Relaxed structures: MgAg2SnS4

In MgAg2SnS4, every Sn atom was replaced by Si or Ge. Each began in the structure of MgAg2SnS4, and the atoms and the lattice relaxed within its symmetry.

MgAg2SiS4 (P-42m), relaxed in LDA (SIESTA):
{"group": "P-42m", "cell": {"a": 5.419, "c": 5.65}, "sites": [["Ag", "2e", 0, 0.5, 0], ["Mg", "1b", 0.5, 0.5, 0.5], ["S", "4n", 0.2272, 0.2272, 0.2766], ["Si", "1c", 0, 0, 0.5]]}

MgAg2GeS4 (P-42m), relaxed in LDA (SIESTA):
{"group": "P-42m", "cell": {"a": 5.5, "c": 5.687}, "sites": [["Ag", "2e", 0, 0.5, 0], ["Ge", "1c", 0, 0, 0.5], ["Mg", "1b", 0.5, 0.5, 0.5], ["S", "4n", 0.2356, 0.2356, 0.2675]]}

MgAg2GeS4 (P-42m), held on the lattice of MgAg2SnS4, relaxed in LDA (SIESTA):
{"group": "P-42m", "cell": {"a": 5.633, "c": 5.764}, "sites": [["Ag", "2e", 0, 0.5, 0], ["Ge", "1c", 0, 0, 0.5], ["Mg", "1b", 0.5, 0.5, 0.5], ["S", "4n", 0.2338, 0.2338, 0.2681]]}
